Relaxed structures from a DFT study of these cases:
- a 2-atom Zn cluster on bare AlN(10-10)
- a single Zn adatom on bare AlN(10-10)
- a 3-atom Zn cluster on bare AlN(10-10)
- a 4-atom Zn cluster on bare AlN(10-10)
- a 5-atom Zn cluster on bare AlN(10-10)
- a 6-atom Zn cluster on bare AlN(10-10)

They can include metastable forms and reference structures, such as a clean host or a free molecule. Learned potentials proposed many of the starting structures, and made any amorphous part.

A slab (Al48N48Zn2), relaxed in rev-vdW-DF2 with the first 48 atoms held:
98
Lattice="10.556 0 0 -4.6852 8.7729 0 0 0 27.4" pbc="T T F"
N 8.3 0.931 2
N 0.482 2.393 2
N 3.22 3.856 2
N 5.958 5.318 2
N -1.861 6.78 2
N 0.877 8.242 2
Al 1.306 0.851 2.201
Al 4.044 2.313 2.201
Al 6.782 3.775 2.201
Al -1.037 5.237 2.201
Al 1.701 6.699 2.201
Al 4.439 8.161 2.201
Al 6.656 0.716 2.763
N 3.024 0.928 2.84
Al -1.162 2.178 2.763
N 5.762 2.39 2.84
Al 1.576 3.64 2.763
N -2.057 3.853 2.84
Al 4.313 5.102 2.763
N 0.681 5.315 2.84
Al -3.505 6.564 2.763
N 3.419 6.777 2.84
Al -0.767 8.026 2.763
N -4.399 8.239 2.84
N 6.92 0.221 4.64
N -0.898 1.683 4.64
N 1.84 3.146 4.64
N 4.577 4.608 4.64
N -3.241 6.07 4.64
N -0.503 7.532 4.64
Al -0.01 0.019 4.68
Al 2.728 1.482 4.68
Al 5.466 2.944 4.68
Al -2.352 4.406 4.68
Al 0.386 5.868 4.68
Al 3.124 7.33 4.68
Al 5.277 0.003 5.512
N 1.644 0.218 5.535
Al 8.015 1.465 5.512
N 4.381 1.681 5.535
Al 0.197 2.927 5.512
N 7.119 3.143 5.535
Al 2.935 4.389 5.512
N -0.699 4.605 5.535
Al 5.672 5.852 5.512
N 2.039 6.067 5.535
Al -2.146 7.314 5.512
N 4.776 7.529 5.535
N 8.29 0.95 7.33
N 0.476 2.414 7.334
Al 6.841 3.663 7.347
N 3.215 3.883 7.34
N 5.946 5.338 7.329
N -1.879 6.799 7.338
N 0.865 8.261 7.337
Al 1.371 0.732 7.36
Al 4.103 2.198 7.355
Al -0.973 5.125 7.353
Al 1.764 6.579 7.362
Al 4.502 8.043 7.359
Al 6.646 0.743 8.206
N 3.014 0.956 8.249
Al -1.177 2.203 8.199
N 5.753 2.413 8.233
Al 1.563 3.674 8.207
N 8.486 3.873 8.229
Al 4.307 5.147 8.223
Al 7.018 6.596 8.219
N 3.403 6.806 8.246
Al -0.788 8.056 8.206
N -4.415 8.269 8.242
N 0.663 5.338 8.252
N -0.879 1.659 10.036
N 7.312 6.041 10.048
N 6.935 0.196 10.052
Al 2.75 1.443 10.137
Al 5.466 2.906 10.077
N 1.857 3.122 10.059
Al -2.322 4.382 10.068
N 4.606 4.597 10.058
Al 0.406 5.826 10.14
Al 3.151 7.287 10.132
N -0.493 7.501 10.058
Al 5.882 8.746 10.126
Al 5.22 0.108 10.71
Al 0.141 3.027 10.715
Al 2.891 4.501 10.72
Al -2.215 7.412 10.718
Al 7.995 1.521 10.777
N 1.655 0.2 10.912
N 4.403 1.669 10.914
N 7.137 3.107 10.867
N -0.705 4.575 10.916
N 2.048 6.046 10.916
Al 5.626 5.95 10.91
N 4.778 7.53 10.914
Zn 6.638 4.218 12.671
Zn 8.311 2.089 13.55

A slab (Al48N48Zn3), relaxed in r2SCAN+rVV10 with the first 48 atoms held:
99
Lattice="10.556 0 0 -4.6852 8.7729 0 0 0 27.4" pbc="T T F"
N 8.3 0.931 2
N 0.482 2.393 2
N 3.22 3.856 2
N 5.958 5.318 2
N -1.861 6.78 2
N 0.877 8.242 2
Al 1.306 0.851 2.201
Al 4.044 2.313 2.201
Al 6.782 3.775 2.201
Al -1.037 5.237 2.201
Al 1.701 6.699 2.201
Al 4.439 8.161 2.201
Al 6.656 0.716 2.763
N 3.024 0.928 2.84
Al -1.162 2.178 2.763
N 5.762 2.39 2.84
Al 1.576 3.64 2.763
N -2.057 3.853 2.84
Al 4.313 5.102 2.763
N 0.681 5.315 2.84
Al -3.505 6.564 2.763
N 3.419 6.777 2.84
Al -0.767 8.026 2.763
N -4.399 8.239 2.84
N 6.92 0.221 4.64
N -0.898 1.683 4.64
N 1.84 3.146 4.64
N 4.577 4.608 4.64
N -3.241 6.07 4.64
N -0.503 7.532 4.64
Al -0.01 0.019 4.68
Al 2.728 1.482 4.68
Al 5.466 2.944 4.68
Al -2.352 4.406 4.68
Al 0.386 5.868 4.68
Al 3.124 7.33 4.68
Al 5.277 0.003 5.512
N 1.644 0.218 5.535
Al 8.015 1.465 5.512
N 4.381 1.681 5.535
Al 0.197 2.927 5.512
N 7.119 3.143 5.535
Al 2.935 4.389 5.512
N -0.699 4.605 5.535
Al 5.672 5.852 5.512
N 2.039 6.067 5.535
Al -2.146 7.314 5.512
N 4.776 7.529 5.535
Al 1.365 0.725 7.343
N 8.269 0.942 7.335
Al 4.115 2.193 7.344
N 0.462 2.405 7.32
Al 6.848 3.663 7.344
N 3.22 3.879 7.321
Al -0.982 5.132 7.334
N 5.965 5.35 7.332
Al 1.759 6.596 7.335
N -1.865 6.803 7.321
Al 4.495 8.044 7.348
N 0.86 8.259 7.322
Al 6.609 0.734 8.223
N 3.006 0.958 8.192
Al 9.363 2.199 8.176
N 5.759 2.421 8.213
Al 1.564 3.66 8.153
N -2.057 3.883 8.227
Al 4.312 5.143 8.175
N 0.675 5.327 8.21
Al -3.494 6.615 8.22
N 3.392 6.797 8.234
Al -0.79 8.067 8.215
N 6.133 8.26 8.217
N 9.643 1.642 10.014
N 1.846 3.121 9.978
N 4.623 4.601 10.007
Al 0.398 5.853 10.011
N -0.488 7.51 9.999
N 6.884 0.182 10.074
Al 2.751 1.43 10.052
Al 5.497 2.904 10.078
Al 8.199 4.378 10.075
N -3.189 6.076 10.063
Al 3.148 7.316 10.091
Al 5.885 8.743 10.089
Al 0.167 2.957 10.645
Al 2.933 4.415 10.641
Al 7.93 1.558 10.678
Al 5.645 5.975 10.676
N 1.636 0.237 10.833
N 4.362 1.718 10.818
Al 5.164 0.106 10.921
N 7.141 3.127 10.867
N -0.659 4.541 10.878
N 2.073 5.983 10.882
Al -2.155 7.447 10.926
N 4.78 7.503 10.873
Zn -0.878 5.374 12.698
Zn 1.515 6.397 12.775
Zn -0.486 7.725 13.032

A slab (Al48N48Zn3), relaxed in r2SCAN+rVV10 with the first 48 atoms held:
99
Lattice="10.556 0 0 -4.6852 8.7729 0 0 0 27.4" pbc="T T F"
N 8.3 0.931 2
N 0.482 2.393 2
N 3.22 3.856 2
N 5.958 5.318 2
N -1.861 6.78 2
N 0.877 8.242 2
Al 1.306 0.851 2.201
Al 4.044 2.313 2.201
Al 6.782 3.775 2.201
Al -1.037 5.237 2.201
Al 1.701 6.699 2.201
Al 4.439 8.161 2.201
Al 6.656 0.716 2.763
N 3.024 0.928 2.84
Al -1.162 2.178 2.763
N 5.762 2.39 2.84
Al 1.576 3.64 2.763
N -2.057 3.853 2.84
Al 4.313 5.102 2.763
N 0.681 5.315 2.84
Al -3.505 6.564 2.763
N 3.419 6.777 2.84
Al -0.767 8.026 2.763
N -4.399 8.239 2.84
N 6.92 0.221 4.64
N -0.898 1.683 4.64
N 1.84 3.146 4.64
N 4.577 4.608 4.64
N -3.241 6.07 4.64
N -0.503 7.532 4.64
Al -0.01 0.019 4.68
Al 2.728 1.482 4.68
Al 5.466 2.944 4.68
Al -2.352 4.406 4.68
Al 0.386 5.868 4.68
Al 3.124 7.33 4.68
Al 5.277 0.003 5.512
N 1.644 0.218 5.535
Al 8.015 1.465 5.512
N 4.381 1.681 5.535
Al 0.197 2.927 5.512
N 7.119 3.143 5.535
Al 2.935 4.389 5.512
N -0.699 4.605 5.535
Al 5.672 5.852 5.512
N 2.039 6.067 5.535
Al -2.146 7.314 5.512
N 4.776 7.529 5.535
Al 1.364 0.724 7.343
N 8.27 0.941 7.335
Al 4.115 2.193 7.345
N 0.462 2.405 7.32
Al 6.848 3.664 7.343
N 3.22 3.879 7.322
Al -0.981 5.132 7.334
N 5.964 5.351 7.331
Al 1.759 6.596 7.336
N -1.864 6.803 7.321
Al 4.495 8.044 7.349
N 0.859 8.259 7.322
Al 6.61 0.734 8.222
N 3.005 0.958 8.193
Al 9.364 2.198 8.177
N 5.76 2.421 8.211
Al 1.563 3.66 8.153
N -2.057 3.882 8.225
Al 4.311 5.145 8.175
N 0.675 5.328 8.21
Al -3.495 6.616 8.218
N 3.391 6.798 8.236
Al -0.79 8.068 8.216
N 6.133 8.261 8.219
N 9.645 1.643 10.017
N 1.842 3.119 9.979
N 4.623 4.602 10.005
Al 0.4 5.855 10.011
N -0.486 7.513 10.002
N 6.885 0.183 10.074
Al 2.747 1.428 10.053
Al 5.497 2.908 10.075
Al 8.197 4.378 10.07
N -3.191 6.075 10.057
Al 3.147 7.314 10.097
Al -4.667 8.743 10.094
Al 0.163 2.965 10.648
Al 2.935 4.409 10.642
Al 7.931 1.558 10.679
Al 5.644 5.975 10.676
N 1.642 0.229 10.842
N 4.359 1.726 10.814
Al 5.164 0.117 10.917
N 7.141 3.127 10.864
N -0.663 4.548 10.878
N 2.073 5.978 10.884
Al -2.152 7.437 10.926
N 4.781 7.503 10.876
Zn -0.95 5.445 12.661
Zn 1.518 6.273 12.804
Zn -0.383 7.757 13.045

A slab (Al48N48Zn3), relaxed in r2SCAN+rVV10 with the first 48 atoms held:
99
Lattice="10.556 0 0 -4.6852 8.7729 0 0 0 27.4" pbc="T T F"
N 8.3 0.931 2
N 0.482 2.393 2
N 3.22 3.856 2
N 5.958 5.318 2
N -1.861 6.78 2
N 0.877 8.242 2
Al 1.306 0.851 2.201
Al 4.044 2.313 2.201
Al 6.782 3.775 2.201
Al -1.037 5.237 2.201
Al 1.701 6.699 2.201
Al 4.439 8.161 2.201
Al 6.656 0.716 2.763
N 3.024 0.928 2.84
Al -1.162 2.178 2.763
N 5.762 2.39 2.84
Al 1.576 3.64 2.763
N -2.057 3.853 2.84
Al 4.313 5.102 2.763
N 0.681 5.315 2.84
Al -3.505 6.564 2.763
N 3.419 6.777 2.84
Al -0.767 8.026 2.763
N -4.399 8.239 2.84
N 6.92 0.221 4.64
N -0.898 1.683 4.64
N 1.84 3.146 4.64
N 4.577 4.608 4.64
N -3.241 6.07 4.64
N -0.503 7.532 4.64
Al -0.01 0.019 4.68
Al 2.728 1.482 4.68
Al 5.466 2.944 4.68
Al -2.352 4.406 4.68
Al 0.386 5.868 4.68
Al 3.124 7.33 4.68
Al 5.277 0.003 5.512
N 1.644 0.218 5.535
Al 8.015 1.465 5.512
N 4.381 1.681 5.535
Al 0.197 2.927 5.512
N 7.119 3.143 5.535
Al 2.935 4.389 5.512
N -0.699 4.605 5.535
Al 5.672 5.852 5.512
N 2.039 6.067 5.535
Al -2.146 7.314 5.512
N 4.776 7.529 5.535
Al 1.372 0.738 7.345
N 8.297 0.952 7.323
Al 4.103 2.207 7.336
N 0.487 2.422 7.328
Al 6.837 3.667 7.337
N 3.218 3.88 7.321
Al -0.979 5.12 7.345
N 5.938 5.332 7.321
Al 1.762 6.577 7.346
N -1.887 6.792 7.329
Al 4.507 8.043 7.346
N 0.862 8.256 7.324
Al 6.647 0.734 8.167
N 3.027 0.953 8.224
Al -1.163 2.209 8.177
N 5.754 2.403 8.225
Al 1.578 3.693 8.203
N 8.477 3.864 8.224
Al 4.288 5.149 8.219
N 0.657 5.342 8.22
Al 7.006 6.592 8.204
N 3.399 6.814 8.21
Al -0.791 8.045 8.178
N -4.408 8.274 8.22
N 6.93 0.202 10.01
N -0.871 1.669 10.023
Al 5.47 2.936 10.031
N 1.873 3.141 10.023
N 4.582 4.597 10.015
N 7.301 6.039 10.026
N -0.506 7.501 10.023
Al 2.722 1.449 10.062
Al -2.322 4.392 10.063
Al 0.416 5.824 10.098
Al 3.154 7.273 10.085
Al 5.882 8.744 10.097
Al 5.236 0.063 10.663
Al 7.988 1.533 10.661
Al 0.164 3.047 10.672
Al -2.225 7.408 10.672
N 1.664 0.203 10.865
N 4.409 1.642 10.9
N 7.135 3.098 10.901
Al 2.901 4.497 10.897
N -0.698 4.579 10.866
Al 5.602 5.939 10.897
N 2.038 6.07 10.86
N 4.775 7.531 10.86
Zn 3.826 2.744 12.561
Zn 6.541 4.191 12.561
Zn 5.45 2.968 14.43

A slab (Al48N48Zn3), relaxed in r2SCAN+rVV10 with the first 48 atoms held:
99
Lattice="10.556 0 0 -4.6852 8.7729 0 0 0 27.4" pbc="T T F"
N 8.3 0.931 2
N 0.482 2.393 2
N 3.22 3.856 2
N 5.958 5.318 2
N -1.861 6.78 2
N 0.877 8.242 2
Al 1.306 0.851 2.201
Al 4.044 2.313 2.201
Al 6.782 3.775 2.201
Al -1.037 5.237 2.201
Al 1.701 6.699 2.201
Al 4.439 8.161 2.201
Al 6.656 0.716 2.763
N 3.024 0.928 2.84
Al -1.162 2.178 2.763
N 5.762 2.39 2.84
Al 1.576 3.64 2.763
N -2.057 3.853 2.84
Al 4.313 5.102 2.763
N 0.681 5.315 2.84
Al -3.505 6.564 2.763
N 3.419 6.777 2.84
Al -0.767 8.026 2.763
N -4.399 8.239 2.84
N 6.92 0.221 4.64
N -0.898 1.683 4.64
N 1.84 3.146 4.64
N 4.577 4.608 4.64
N -3.241 6.07 4.64
N -0.503 7.532 4.64
Al -0.01 0.019 4.68
Al 2.728 1.482 4.68
Al 5.466 2.944 4.68
Al -2.352 4.406 4.68
Al 0.386 5.868 4.68
Al 3.124 7.33 4.68
Al 5.277 0.003 5.512
N 1.644 0.218 5.535
Al 8.015 1.465 5.512
N 4.381 1.681 5.535
Al 0.197 2.927 5.512
N 7.119 3.143 5.535
Al 2.935 4.389 5.512
N -0.699 4.605 5.535
Al 5.672 5.852 5.512
N 2.039 6.067 5.535
Al -2.146 7.314 5.512
N 4.776 7.529 5.535
Al 1.365 0.74 7.337
N 8.294 0.957 7.327
Al 4.105 2.201 7.346
N 0.473 2.41 7.312
Al 6.844 3.658 7.347
N 3.202 3.874 7.327
Al -0.977 5.125 7.334
N 5.948 5.337 7.327
Al 1.764 6.582 7.347
N -1.87 6.798 7.315
Al 4.497 8.048 7.346
N 0.867 8.261 7.327
Al 6.643 0.75 8.184
N 3.006 0.951 8.215
Al -1.159 2.216 8.201
N 5.749 2.416 8.228
Al 1.542 3.658 8.201
N -2.058 3.881 8.216
Al 4.292 5.132 8.184
N 0.659 5.332 8.216
Al -3.516 6.602 8.181
N 3.405 6.801 8.228
Al -0.792 8.056 8.181
N -4.408 8.266 8.215
N 6.935 0.2 10.032
N -0.88 1.69 10.01
N 1.824 3.134 10.01
N 4.586 4.584 10.032
N -3.217 6.044 10.002
N -0.495 7.498 10.002
Al 10.542 0.004 10.056
Al 2.744 1.476 10.057
Al 5.484 2.908 10.109
Al 8.22 4.351 10.05
Al 0.422 5.824 10.051
Al 3.143 7.295 10.109
Al 5.21 0.107 10.652
Al 7.975 1.581 10.668
Al 2.861 4.487 10.668
Al 5.624 5.965 10.652
Al -2.187 7.391 10.782
N 1.65 0.205 10.862
N 4.379 1.652 10.86
N 7.138 3.129 10.868
N -0.689 4.585 10.932
N 2.039 6.044 10.868
N 4.802 7.515 10.86
Al 0.196 2.93 11.017
Zn -1.272 5.676 12.46
Zn 1.078 1.273 12.688
Zn -2.533 8.033 13.611

A slab (Al48N48Zn3), relaxed in r2SCAN+rVV10 with the first 48 atoms held:
99
Lattice="10.556 0 0 -4.6852 8.7729 0 0 0 27.4" pbc="T T F"
N 8.3 0.931 2
N 0.482 2.393 2
N 3.22 3.856 2
N 5.958 5.318 2
N -1.861 6.78 2
N 0.877 8.242 2
Al 1.306 0.851 2.201
Al 4.044 2.313 2.201
Al 6.782 3.775 2.201
Al -1.037 5.237 2.201
Al 1.701 6.699 2.201
Al 4.439 8.161 2.201
Al 6.656 0.716 2.763
N 3.024 0.928 2.84
Al -1.162 2.178 2.763
N 5.762 2.39 2.84
Al 1.576 3.64 2.763
N -2.057 3.853 2.84
Al 4.313 5.102 2.763
N 0.681 5.315 2.84
Al -3.505 6.564 2.763
N 3.419 6.777 2.84
Al -0.767 8.026 2.763
N -4.399 8.239 2.84
N 6.92 0.221 4.64
N -0.898 1.683 4.64
N 1.84 3.146 4.64
N 4.577 4.608 4.64
N -3.241 6.07 4.64
N -0.503 7.532 4.64
Al -0.01 0.019 4.68
Al 2.728 1.482 4.68
Al 5.466 2.944 4.68
Al -2.352 4.406 4.68
Al 0.386 5.868 4.68
Al 3.124 7.33 4.68
Al 5.277 0.003 5.512
N 1.644 0.218 5.535
Al 8.015 1.465 5.512
N 4.381 1.681 5.535
Al 0.197 2.927 5.512
N 7.119 3.143 5.535
Al 2.935 4.389 5.512
N -0.699 4.605 5.535
Al 5.672 5.852 5.512
N 2.039 6.067 5.535
Al -2.146 7.314 5.512
N 4.776 7.529 5.535
Al 1.365 0.725 7.344
N 8.269 0.942 7.332
Al 4.115 2.194 7.344
N 0.462 2.406 7.32
Al 6.848 3.663 7.346
N 3.221 3.879 7.32
Al -0.982 5.133 7.334
N 5.966 5.349 7.333
Al 1.757 6.596 7.334
N -1.865 6.803 7.32
Al 4.495 8.044 7.345
N 0.86 8.258 7.32
Al 1.565 3.661 8.149
Al 6.608 0.735 8.219
N 3.008 0.959 8.192
Al 9.36 2.201 8.172
N 5.758 2.42 8.214
N -2.057 3.886 8.23
Al 4.313 5.142 8.173
N 0.675 5.327 8.21
Al -3.494 6.614 8.22
N 3.393 6.795 8.228
Al -0.789 8.068 8.214
N 6.134 8.258 8.213
N 9.639 1.642 10.005
N 1.852 3.127 9.974
N 4.621 4.599 10.008
Al 0.393 5.852 10.009
N -0.492 7.508 9.996
N 6.884 0.182 10.064
Al 2.755 1.435 10.051
Al 5.495 2.9 10.084
Al 8.2 4.38 10.083
N -3.188 6.079 10.068
Al 3.148 7.32 10.078
Al 5.878 8.745 10.08
Al 0.173 2.947 10.635
Al 2.929 4.426 10.637
Al 7.927 1.558 10.67
Al 5.643 5.976 10.671
N 1.625 0.251 10.82
N 4.367 1.706 10.825
Al 5.167 0.092 10.928
N 7.14 3.126 10.869
N -0.652 4.532 10.881
N 2.071 5.993 10.88
Al -2.164 7.462 10.925
N 4.777 7.503 10.866
Zn -0.757 5.283 12.74
Zn 1.504 6.577 12.716
Zn -0.614 7.66 13.023

A slab (Al48N48Zn3), relaxed in r2SCAN+rVV10 with the first 48 atoms held:
99
Lattice="10.556 0 0 -4.6852 8.7729 0 0 0 27.4" pbc="T T F"
N 8.3 0.931 2
N 0.482 2.393 2
N 3.22 3.856 2
N 5.958 5.318 2
N -1.861 6.78 2
N 0.877 8.242 2
Al 1.306 0.851 2.201
Al 4.044 2.313 2.201
Al 6.782 3.775 2.201
Al -1.037 5.237 2.201
Al 1.701 6.699 2.201
Al 4.439 8.161 2.201
Al 6.656 0.716 2.763
N 3.024 0.928 2.84
Al -1.162 2.178 2.763
N 5.762 2.39 2.84
Al 1.576 3.64 2.763
N -2.057 3.853 2.84
Al 4.313 5.102 2.763
N 0.681 5.315 2.84
Al -3.505 6.564 2.763
N 3.419 6.777 2.84
Al -0.767 8.026 2.763
N -4.399 8.239 2.84
N 6.92 0.221 4.64
N -0.898 1.683 4.64
N 1.84 3.146 4.64
N 4.577 4.608 4.64
N -3.241 6.07 4.64
N -0.503 7.532 4.64
Al -0.01 0.019 4.68
Al 2.728 1.482 4.68
Al 5.466 2.944 4.68
Al -2.352 4.406 4.68
Al 0.386 5.868 4.68
Al 3.124 7.33 4.68
Al 5.277 0.003 5.512
N 1.644 0.218 5.535
Al 8.015 1.465 5.512
N 4.381 1.681 5.535
Al 0.197 2.927 5.512
N 7.119 3.143 5.535
Al 2.935 4.389 5.512
N -0.699 4.605 5.535
Al 5.672 5.852 5.512
N 2.039 6.067 5.535
Al -2.146 7.314 5.512
N 4.776 7.529 5.535
Al 1.364 0.746 7.336
N 8.303 0.959 7.327
Al 4.098 2.206 7.337
N 0.48 2.418 7.32
Al 6.839 3.658 7.345
N 3.2 3.871 7.32
Al -0.975 5.116 7.346
N 5.933 5.33 7.326
Al 1.768 6.58 7.346
N -1.875 6.795 7.322
Al 4.503 8.048 7.345
N 0.873 8.262 7.322
Al 6.653 0.746 8.174
N 3.017 0.941 8.224
Al -1.16 2.229 8.2
N 5.74 2.401 8.221
Al 1.551 3.685 8.218
N 8.477 3.879 8.217
Al 4.269 5.129 8.2
N 0.662 5.35 8.208
Al 7.028 6.583 8.174
N 3.41 6.81 8.217
Al -0.777 8.045 8.166
N -4.396 8.263 8.221
N 6.947 0.204 10.018
Al 2.732 1.474 10.031
N -0.866 1.675 10.018
N 1.846 3.134 10.012
N 4.566 4.576 10.018
N 7.314 6.038 10.017
N -0.492 7.512 10.007
Al 5.498 2.93 10.059
Al -2.321 4.361 10.095
Al 0.417 5.809 10.085
Al 3.144 7.28 10.095
Al 5.854 8.758 10.059
Al 5.251 0.069 10.655
Al 7.981 1.583 10.663
Al 5.593 5.945 10.663
Al -2.186 7.372 10.655
N 1.672 0.177 10.9
N 4.4 1.634 10.9
Al 0.164 3.031 10.896
N 7.122 3.114 10.86
Al 2.867 4.474 10.896
N -0.698 4.604 10.854
N 2.039 6.066 10.854
N 4.799 7.511 10.86
Zn 1.08 1.261 12.558
Zn 3.829 2.729 12.558
Zn 2.704 1.527 14.426

A slab (Al48N48Zn3), relaxed in PBEsol with the first 48 atoms held:
99
Lattice="10.556 0 0 -4.6852 8.7729 0 0 0 27.4" pbc="T T F"
N 8.3 0.931 2
N 0.482 2.393 2
N 3.22 3.856 2
N 5.958 5.318 2
N -1.861 6.78 2
N 0.877 8.242 2
Al 1.306 0.851 2.201
Al 4.044 2.313 2.201
Al 6.782 3.775 2.201
Al -1.037 5.237 2.201
Al 1.701 6.699 2.201
Al 4.439 8.161 2.201
Al 6.656 0.716 2.763
N 3.024 0.928 2.84
Al -1.162 2.178 2.763
N 5.762 2.39 2.84
Al 1.576 3.64 2.763
N -2.057 3.853 2.84
Al 4.313 5.102 2.763
N 0.681 5.315 2.84
Al -3.505 6.564 2.763
N 3.419 6.777 2.84
Al -0.767 8.026 2.763
N -4.399 8.239 2.84
N 6.92 0.221 4.64
N -0.898 1.683 4.64
N 1.84 3.146 4.64
N 4.577 4.608 4.64
N -3.241 6.07 4.64
N -0.503 7.532 4.64
Al -0.01 0.019 4.68
Al 2.728 1.482 4.68
Al 5.466 2.944 4.68
Al -2.352 4.406 4.68
Al 0.386 5.868 4.68
Al 3.124 7.33 4.68
Al 5.277 0.003 5.512
N 1.644 0.218 5.535
Al 8.015 1.465 5.512
N 4.381 1.681 5.535
Al 0.197 2.927 5.512
N 7.119 3.143 5.535
Al 2.935 4.389 5.512
N -0.699 4.605 5.535
Al 5.672 5.852 5.512
N 2.039 6.067 5.535
Al -2.146 7.314 5.512
N 4.776 7.529 5.535
Al 1.365 0.74 7.342
N 8.294 0.958 7.331
N 0.473 2.411 7.316
N 3.201 3.876 7.332
Al -0.976 5.124 7.34
N 5.947 5.338 7.331
N -1.871 6.799 7.319
N 0.866 8.262 7.331
Al 4.106 2.2 7.352
Al 6.845 3.657 7.353
Al 1.764 6.58 7.353
Al 4.497 8.047 7.352
Al 6.644 0.749 8.195
N 3.005 0.952 8.229
Al -1.158 2.215 8.213
N 5.748 2.417 8.241
Al 1.543 3.657 8.213
N -2.059 3.882 8.231
Al 4.292 5.131 8.196
N 0.658 5.333 8.231
Al -3.515 6.601 8.192
N 3.404 6.803 8.241
Al -0.792 8.055 8.192
N -4.409 8.268 8.228
N 6.935 0.199 10.046
N -0.877 1.693 10.025
N 1.82 3.134 10.025
N 4.587 4.582 10.046
N -3.215 6.043 10.014
N -0.496 7.495 10.014
Al 10.542 0.002 10.073
Al 2.745 1.476 10.073
Al 5.486 2.906 10.124
Al 8.223 4.348 10.069
Al 0.423 5.82 10.069
Al 3.144 7.292 10.124
Al 5.207 0.108 10.667
Al 7.975 1.583 10.684
Al 2.859 4.489 10.684
Al 5.624 5.968 10.667
Al -2.187 7.391 10.801
N 1.648 0.21 10.889
N 4.376 1.658 10.893
N 7.135 3.134 10.902
N 2.037 6.049 10.902
N 4.798 7.521 10.893
Al 0.197 2.926 11.042
N -0.688 4.584 10.966
Zn -1.277 5.687 12.481
Zn 1.079 1.274 12.714
Zn -2.535 8.038 13.638

A slab (Al48N48Zn3), relaxed in rev-vdW-DF2 with the first 48 atoms held:
99
Lattice="10.556 0 0 -4.6852 8.7729 0 0 0 27.4" pbc="T T F"
N 8.3 0.931 2
N 0.482 2.393 2
N 3.22 3.856 2
N 5.958 5.318 2
N -1.861 6.78 2
N 0.877 8.242 2
Al 1.306 0.851 2.201
Al 4.044 2.313 2.201
Al 6.782 3.775 2.201
Al -1.037 5.237 2.201
Al 1.701 6.699 2.201
Al 4.439 8.161 2.201
Al 6.656 0.716 2.763
N 3.024 0.928 2.84
Al -1.162 2.178 2.763
N 5.762 2.39 2.84
Al 1.576 3.64 2.763
N -2.057 3.853 2.84
Al 4.313 5.102 2.763
N 0.681 5.315 2.84
Al -3.505 6.564 2.763
N 3.419 6.777 2.84
Al -0.767 8.026 2.763
N -4.399 8.239 2.84
N 6.92 0.221 4.64
N -0.898 1.683 4.64
N 1.84 3.146 4.64
N 4.577 4.608 4.64
N -3.241 6.07 4.64
N -0.503 7.532 4.64
Al -0.01 0.019 4.68
Al 2.728 1.482 4.68
Al 5.466 2.944 4.68
Al -2.352 4.406 4.68
Al 0.386 5.868 4.68
Al 3.124 7.33 4.68
Al 5.277 0.003 5.512
N 1.644 0.218 5.535
Al 8.015 1.465 5.512
N 4.381 1.681 5.535
Al 0.197 2.927 5.512
N 7.119 3.143 5.535
Al 2.935 4.389 5.512
N -0.699 4.605 5.535
Al 5.672 5.852 5.512
N 2.039 6.067 5.535
Al -2.146 7.314 5.512
N 4.776 7.529 5.535
Al 1.366 0.738 7.349
N 8.293 0.956 7.336
N 0.472 2.412 7.323
N 3.204 3.875 7.336
Al -0.976 5.124 7.346
N 5.948 5.337 7.337
N -1.871 6.8 7.326
N 0.866 8.261 7.337
Al 4.106 2.198 7.359
Al 6.846 3.656 7.36
Al 1.764 6.58 7.359
Al 4.499 8.046 7.359
Al 6.643 0.747 8.207
N 3.005 0.951 8.243
Al -1.16 2.211 8.222
Al 1.547 3.657 8.222
N -2.059 3.881 8.242
Al 4.294 5.13 8.207
N 0.659 5.332 8.242
Al -3.514 6.6 8.207
Al -0.791 8.053 8.207
N -4.408 8.267 8.243
N 5.749 2.416 8.253
N 3.405 6.802 8.253
N -0.877 1.688 10.042
N 1.824 3.13 10.042
N -3.216 6.047 10.036
N -0.498 7.499 10.037
N 6.935 0.198 10.062
Al 2.744 1.468 10.095
Al 5.485 2.905 10.143
Al 8.221 4.352 10.086
N 4.588 4.582 10.062
Al 0.42 5.824 10.086
Al 3.145 7.292 10.143
Al 5.864 8.771 10.095
Al 5.212 0.103 10.705
Al 7.976 1.577 10.716
Al 2.864 4.484 10.716
Al 5.626 5.962 10.705
Al -2.186 7.388 10.846
N 1.649 0.209 10.923
N 4.378 1.655 10.915
N 7.137 3.131 10.918
N 2.039 6.045 10.918
N 4.8 7.518 10.914
Al 0.191 2.939 11.031
N -0.688 4.585 10.967
Zn -1.271 5.675 12.561
Zn 1.044 1.341 12.775
Zn -2.568 8.106 13.834
